Relaxed structures: F-43m CuI(110) on P-1 Mg2V2O7(001)

4 cells of CuI(110) on 4 of Mg2V2O7(001), with [1-11] along [210]; the film is strained by +4.3% and −1.0% in the plane and −0.7% along its normal. The learned potential PET-MAD placed the film on the substrate, for up to three pairs of terminations. DFT then relaxed up to 6 Å on each side of the interface, with the rest of the substrate held and the rest of the film rigid, and the same atoms of each slab alone.

The interface (36 Cu, 36 I, 32 Mg, 112 O and 32 V atoms), relaxed in r2SCAN+rVV10:
248
Lattice="9.0616 5.3092 0 -1.5686 10.6184 0 0 0 51.84" pbc="T T F"
O 2.635 3.109 6.81
O 1.851 8.419 6.81
O 6.774 8.419 6.81
O 5.989 13.728 6.81
O 0.972 0.848 7.077
O 0.188 6.157 7.077
O 5.111 6.157 7.077
O 4.326 11.466 7.077
Mg 4.03 4.484 7.388
Mg 3.246 9.793 7.388
Mg 8.169 9.793 7.388
Mg 7.385 15.102 7.388
V 1.551 2.268 7.766
V 0.766 7.577 7.766
V 5.689 7.577 7.766
V 4.905 12.886 7.766
O 0.281 3.264 8.349
O 5.204 3.264 8.349
O -0.503 8.573 8.349
O 4.419 8.573 8.349
O 2.878 5.15 8.758
O 7.801 5.15 8.758
O 2.094 10.459 8.758
O 7.017 10.459 8.758
O 2.238 2.033 9.432
O 1.454 7.342 9.432
O 6.377 7.342 9.432
O 5.593 12.651 9.432
V 2.418 5.978 10.083
V 7.341 5.978 10.083
V 1.634 11.288 10.083
V 6.557 11.288 10.083
Mg 0.738 3.04 10.574
Mg -0.046 8.349 10.574
Mg 4.876 8.349 10.574
Mg 4.092 13.659 10.574
O 3.808 6.594 10.861
O 8.731 6.594 10.861
O 3.024 11.903 10.861
O 7.947 11.903 10.861
O 1.476 4.901 11.015
O 6.399 4.901 11.015
O 0.691 10.211 11.015
O 5.614 10.211 11.015
O 4.184 3.85 11.847
O 3.4 9.159 11.847
O 8.323 9.159 11.847
O 7.538 14.468 11.847
O 1.911 2.145 12.099
O 1.127 7.454 12.099
O 6.05 7.454 12.099
O 5.266 12.763 12.099
Mg 0.059 5.694 12.309
Mg 4.982 5.694 12.309
Mg -0.725 11.003 12.309
Mg 4.198 11.003 12.309
V 3.266 2.856 12.872
V 2.482 8.165 12.872
V 7.405 8.165 12.872
V 6.62 13.474 12.872
O 3.533 6.866 13.566
O 8.456 6.866 13.566
O 2.749 12.175 13.566
O 7.672 12.175 13.566
O 2.767 3.76 14.146
O 1.983 9.069 14.146
O 6.906 9.069 14.146
O 6.121 14.379 14.146
O 0.384 5.254 14.318
O 5.307 5.254 14.318
O -0.4 10.564 14.318
O 4.523 10.564 14.318
V 0.088 1.019 15.12
V -0.697 6.328 15.12
V 4.226 6.328 15.12
V 3.442 11.637 15.12
Mg 1.562 4.243 15.63
Mg 6.485 4.243 15.63
Mg 0.778 9.553 15.63
Mg 5.701 9.553 15.63
O 0.874 2.345 15.798
O 0.09 7.654 15.798
O 5.013 7.654 15.798
O 4.228 12.964 15.798
O 2.794 5.884 16.049
O 7.717 5.884 16.049
O 2.01 11.193 16.049
O 6.933 11.193 16.049
O 0.237 5.246 16.89
O 5.16 5.246 16.89
O -0.547 10.556 16.89
O 4.376 10.556 16.89
O 2.942 3.476 17.141
O 2.158 8.785 17.141
O 7.081 8.785 17.141
O 6.297 14.095 17.141
Mg 2.254 1.578 17.309
Mg 1.469 6.887 17.309
Mg 6.392 6.887 17.309
Mg 5.608 12.196 17.309
V 3.728 4.802 17.819
V 2.944 10.112 17.819
V 7.867 10.112 17.819
V 7.083 15.421 17.819
O 2.647 5.876 18.622
O 7.57 5.876 18.622
O 1.863 11.185 18.622
O 6.786 11.185 18.622
O 1.049 2.061 18.793
O 0.265 7.37 18.793
O 5.188 7.37 18.793
O 4.404 12.68 18.793
O -0.501 4.264 19.373
O 4.422 4.264 19.373
O -1.285 9.574 19.373
O 3.638 9.573 19.373
V 0.55 2.966 20.067
V -0.234 8.275 20.067
V 4.689 8.275 20.067
V 3.904 13.584 20.067
Mg 2.973 5.437 20.63
Mg 7.896 5.437 20.63
Mg 2.188 10.746 20.63
Mg 7.111 10.746 20.63
O 1.914 3.639 20.838
O 6.058 8.973 20.805
O 5.266 14.294 20.831
O 1.102 9.002 20.864
O 3.779 7.277 21.106
O 8.693 7.255 21.077
O 2.971 12.588 21.085
O 7.877 12.592 21.071
O 1.543 6.262 21.831
O 6.473 6.185 21.94
O 5.685 11.552 22.003
O 4.167 4.513 22.089
O 3.366 9.863 22.097
O 8.267 9.879 22.073
O 0.79 11.498 22.053
O 7.56 15.111 22.154
Mg 2.29 8.106 22.273
Mg 7.238 8.06 22.268
Mg 6.395 13.426 22.282
Mg 3.057 2.782 22.406
V 0.57 5.269 22.832
V 5.553 5.104 22.892
V 4.714 10.497 22.933
V -0.098 10.364 22.967
O 1.541 3.933 23.491
O 5.705 9.111 23.463
O 4.985 14.342 23.543
O 0.975 9.038 23.636
O 0.108 6.255 24.054
O 5.059 5.911 24.223
O 7.755 7.723 24.283
O 4.224 11.281 24.292
O -0.558 11.087 24.356
O 3.408 2.528 24.544
O 3.011 7.971 24.892
V 6.619 8.8 24.978
O 6.887 13.26 25.087
V 2.167 3.588 25.163
V 1.64 8.816 25.327
V 5.522 14.223 25.293
Mg 8.803 6.612 25.547
O 7.352 10.152 25.611
Mg 3.023 12.031 25.63
Mg -0.873 6.633 25.69
O 2.712 5.033 25.79
O 7.495 5.125 25.832
Mg 4.071 6.553 25.768
O 0.914 2.86 25.999
O 5.653 8.011 26.115
O 2.052 10.284 26.147
O 0.668 7.829 26.347
O 4.33 13.469 26.287
Cu 5.415 8.729 27.962
Cu 1.481 10.675 28.047
I -0.996 9.922 28.239
I 6.003 11.121 28.218
I 3.085 2.7 28.327
Cu 0.744 7.993 28.341
Cu 4.166 13.153 28.257
I 4.334 6.544 28.58
Cu 1.308 3.499 30.148
I 0.642 6.222 30.18
Cu 2.727 7.716 30.222
I 7.996 7.805 30.159
Cu 8.468 5.302 30.436
I 2.685 10.256 30.354
Cu 4.847 11.819 30.408
I 6.308 3.798 30.476
Cu 6.658 8.372 32.316
I 2.541 3.068 32.393
Cu 4.714 4.502 32.418
Cu -0.573 7.07 32.364
I 4.365 7.07 32.392
I 6.274 10.985 32.429
Cu 1.317 11.108 32.399
I -0.854 9.676 32.452
I 6.117 3.725 34.488
Cu 1.154 3.777 34.487
Cu 8.343 5.105 34.487
I 0.802 6.38 34.488
I 7.99 7.707 34.488
Cu 3.027 7.759 34.487
I 2.675 10.362 34.488
Cu 4.901 11.741 34.487
I 2.523 3.062 36.589
Cu 4.748 4.441 36.588
I 4.396 7.044 36.589
Cu -0.567 7.096 36.588
Cu 6.622 8.423 36.588
I -0.919 9.698 36.589
I 6.269 11.025 36.589
Cu 1.306 11.077 36.588
I 6.117 3.725 38.689
Cu 1.154 3.777 38.688
Cu 8.343 5.105 38.688
I 0.802 6.38 38.689
I 7.99 7.707 38.689
Cu 3.027 7.759 38.688
I 2.675 10.362 38.689
Cu 4.901 11.741 38.688
I 2.596 3.016 40.712
I 4.469 6.998 40.712
I -0.846 9.652 40.712
I 6.343 10.98 40.712
Cu 4.771 4.396 40.946
Cu -0.544 7.051 40.946
Cu 6.644 8.378 40.946
Cu 1.329 11.033 40.946
I 6.378 3.762 42.835
I 1.063 6.416 42.835
I 8.252 7.744 42.835
I 2.936 10.398 42.835
Cu 1.595 3.9 42.962
Cu 8.783 5.227 42.962
Cu 3.468 7.882 42.962
Cu 5.342 11.864 42.962
Cu 4.073 4.435 43.789
Cu 5.946 8.416 43.789
Cu 0.631 11.071 43.789
Cu 7.819 12.398 43.789
I 2.582 2.739 44.995
I 4.455 6.721 44.995
I -0.86 9.376 44.995
I 6.328 10.703 44.995

The strained slab of F-43m CuI(110) alone (36 Cu and 36 I atoms), relaxed in r2SCAN+rVV10:
72
Lattice="9.0616 5.3092 0 -1.5686 10.6184 0 0 0 30.24" pbc="T T F"
I 2.577 2.753 6.715
I 4.45 6.734 6.713
I -0.867 9.388 6.712
I 6.322 10.714 6.713
Cu 4.082 4.438 7.904
Cu 5.955 8.419 7.904
Cu 0.638 11.076 7.906
Cu 7.827 12.401 7.906
Cu 1.599 3.909 8.753
Cu 8.788 5.237 8.752
Cu 3.473 7.892 8.752
Cu 5.346 11.874 8.752
I 6.376 3.773 8.875
I 1.061 6.428 8.876
I 8.249 7.755 8.875
I 2.935 10.41 8.876
Cu 4.769 4.404 10.763
Cu -0.546 7.058 10.763
Cu 6.643 8.386 10.763
Cu 1.327 11.04 10.763
I 2.591 3.025 11.002
I 4.464 7.007 11.002
I -0.851 9.662 11.002
I 6.337 10.989 11.002
I 6.11 3.731 13.021
Cu 1.147 3.783 13.02
Cu 8.336 5.11 13.02
I 0.795 6.386 13.021
I 7.983 7.713 13.021
Cu 3.021 7.765 13.02
I 2.668 10.367 13.021
Cu 4.894 11.747 13.02
I 2.516 3.067 15.122
Cu 4.741 4.446 15.121
I 4.389 7.049 15.122
Cu -0.574 7.101 15.121
Cu 6.615 8.428 15.121
I -0.926 9.704 15.122
I 6.262 11.031 15.122
Cu 1.3 11.083 15.121
I 6.11 3.731 17.222
Cu 1.147 3.783 17.221
Cu 8.336 5.11 17.221
I 0.795 6.386 17.222
I 7.983 7.713 17.222
Cu 3.021 7.765 17.221
I 2.668 10.367 17.222
Cu 4.894 11.747 17.221
I 2.589 3.021 19.245
I 4.462 7.003 19.245
I -0.853 9.658 19.245
I 6.336 10.985 19.245
Cu 4.764 4.402 19.479
Cu -0.551 7.056 19.479
Cu 6.637 8.384 19.479
Cu 1.322 11.038 19.479
I 6.371 3.767 21.368
I 1.056 6.422 21.368
I 8.245 7.749 21.368
I 2.929 10.404 21.368
Cu 1.588 3.906 21.495
Cu 8.776 5.233 21.495
Cu 3.461 7.888 21.495
Cu 5.335 11.869 21.495
Cu 4.066 4.44 22.322
Cu 5.939 8.422 22.322
Cu 0.624 11.077 22.322
Cu 7.812 12.404 22.322
I 2.575 2.745 23.528
I 4.448 6.727 23.528
I -0.867 9.381 23.528
I 6.322 10.709 23.528
